Relaxed surfaces of BeMgSi2As4 (I-4)

Miller indices refer to the conventional cell with roughly a = 5.6 Å, c = 10.7 Å. A slab's termination, or an adsorbate's site, needn't be the most stable one. Unless it was free, the lattice is the bulk crystal's, which may come from another functional.

A (100) slab (16 As, 4 Be, 4 Mg and 8 Si atoms), relaxed in r2SCAN:
32
Lattice="5.5775 0 0 0 10.8804 0 0 0 25.3723" pbc="T T F"
As 1.997 1.717 7.253
As 3.76 3.543 7.353
Si 0.047 2.597 8.566
Si 3.088 10.837 8.604
Mg 4.911 8.938 8.686
Be 3.033 4.939 8.939
As 1.165 4.282 9.772
As 4.081 6.721 9.871
As 1.459 9.664 9.977
As 4.506 1.196 10.07
Mg 2.789 2.742 11.138
Si 5.523 5.507 11.346
Si 2.725 8.136 11.256
Be 0.106 10.797 11.416
As 4.151 9.557 12.585
As 1.342 1.304 12.718
As 1.447 6.744 12.655
As 4.215 4.117 12.787
Si 2.844 0.067 14.026
Be 2.683 5.357 13.956
Si 0.064 2.696 14.116
Mg 0 8.183 14.235
As 3.861 6.636 15.303
As 1.33 4.224 15.395
As 4.285 1.28 15.501
As 1.624 9.722 15.6
Be 5.333 10.379 16.433
Mg 3.455 3.497 16.686
Si 5.278 5.397 16.769
Si 2.742 8.037 16.806
As 4.607 8.983 18.019
As 0.791 7.158 18.119

A (110) slab (12 As, 3 Be, 3 Mg and 6 Si atoms), relaxed in r2SCAN with the first 8 atoms held:
24
Lattice="6.7194 0 0 -2.0897 6.3862 0 0 0 24.3386" pbc="T T F"
As 0.106 2.306 11.104
Be 0 0 11.22
Si 2.315 3.193 11.22
As 2.471 5.568 11.335
As -0.996 5.736 13.149
Si 3.36 0 13.192
As 3.273 2.356 13.235
Mg -1.045 3.193 13.192
As 2.494 5.507 6.779
As 0.029 2.448 7.228
Si 6.371 0.12 7.735
Be 2.122 3.472 7.73
Mg 1.426 6.33 9.061
As 3.428 2.51 9.245
Si -1.028 3.208 9.212
As -1.026 5.571 9.34
As 2.437 5.488 15.039
Si 0.005 0.009 15.157
Be 2.374 3.187 15.197
As 0.171 2.388 15.392
Si 5.219 3.342 16.67
Mg 3.163 0.171 16.885
As -1.294 5.583 17.208
As 3.199 2.664 17.315

A (102) slab (24 As, 6 Be, 6 Mg and 12 Si atoms), relaxed in r2SCAN with the first 16 atoms held:
48
Lattice="5.5775 0 0 0 15.5827 0 0 0 24.3032" pbc="T T F"
As 4.071 5.645 11.126
As 4.132 9.787 11.145
As 4.295 13.51 11.054
Si 0 3.799 11.157
Mg 0 7.694 11.157
Be 0 11.59 11.157
Si 0 15.486 11.157
As 4.235 1.835 11.301
As 1.507 3.722 13.002
As 1.343 -0.001 13.092
Be 2.789 1.802 13.104
Si 2.789 5.698 13.104
Si 2.789 9.594 13.104
As 1.282 11.44 13.073
Mg 2.789 13.489 13.104
As 1.446 7.63 13.249
As 4.425 1.925 6.825
As 3.792 13.948 7.046
As 4.057 5.766 7.249
As 4.054 9.535 7.182
Mg 5.223 11.881 7.493
Si 5.24 3.799 7.716
Be 5.203 15.547 7.708
Si 5.237 7.676 7.879
Mg 2.936 1.875 9.011
As 1.59 7.69 9.088
Si 2.854 13.598 9.133
As 1.392 3.966 9.248
Be 2.768 5.757 9.241
Si 2.804 9.753 9.184
As 1.326 15.448 9.2
As 1.441 11.66 9.303
As 4.165 1.682 14.941
As 4.192 5.796 15.012
As 4.293 9.524 15.009
Si 5.562 15.34 15.029
Be 0.033 7.658 15.059
Mg 0.129 3.722 15.228
Si 0.082 11.49 15.157
As 4.241 13.409 15.209
Si 2.499 1.666 16.496
Si 2.408 5.637 16.527
Be 2.426 13.426 16.483
Mg 2.328 9.4 16.694
As 1.281 15.35 17.027
As 1.25 11.665 17.133
As 0.96 7.207 17.186
As 1.654 3.6 17.428

A (103) slab (32 As, 8 Be, 8 Mg and 16 Si atoms), relaxed in r2SCAN with the first 22 atoms held:
64
Lattice="10.3619 0 0 3.0022 10.7435 0 0 0 26.4821" pbc="T T F"
As 6.367 2.681 11.291
As 7.868 8.053 11.291
Mg 7.891 0.69 11.721
Mg 9.392 6.062 11.721
As 10.26 1.53 12.117
As 11.761 6.901 12.117
Be 2.71 5.034 12.481
Be 4.211 10.406 12.481
As 3.387 0.385 12.755
As 4.888 5.756 12.755
Si 6.39 4.006 13.241
Si 7.891 9.377 13.241
As 8.549 4.797 13.76
As 10.051 10.168 13.76
Si 10.07 2.977 14.001
Si 11.571 8.349 14.001
As 1.863 3.939 14.332
As 3.364 9.311 14.332
Mg 3.388 1.949 14.761
Mg 4.889 7.321 14.761
As 5.756 2.788 15.158
As 7.257 8.16 15.158
As 7.347 2.478 7.443
Si 5.117 2.385 7.947
As 8.14 7.321 7.918
As 10.769 1.51 8.118
As 12.217 6.719 8.148
Si 8.59 0.792 8.435
Mg 3.75 4.766 8.496
Si 10.002 6.095 8.577
As 6.269 5.906 8.924
Mg 5.024 10.462 8.874
As 4.495 0.392 9.04
Be 8.594 9.111 9.441
Be 7.135 3.834 9.451
As 10.813 9.738 9.645
As 9.33 4.31 9.8
Si 12.42 8.016 10.146
Si 10.977 2.678 10.197
As 2.75 3.609 10.636
As 4.215 8.859 10.65
Si 4.192 1.734 11.006
Si 5.761 7.056 10.956
Be 7.138 0.919 15.544
Be 8.519 6.327 15.519
As 10.692 7.012 15.831
As 9.301 1.655 15.861
Si 1.724 5.154 16.354
Si 3.415 10.544 16.403
As 3.882 6.024 16.725
As 2.623 0.581 16.809
Si 5.535 4.386 16.982
Si 7.123 9.486 17.087
As 7.514 5.634 17.455
As 9.296 10.49 17.454
Mg 11.183 8.724 17.687
Mg 8.974 3.352 17.909
Be 2.742 2.441 18.008
Be 4.412 7.76 17.979
As 1.145 3.967 18.249
Si 6.599 1.851 18.348
As 3.078 9.485 18.443
As 6.583 7.7 18.621
As 4.739 3.11 18.813
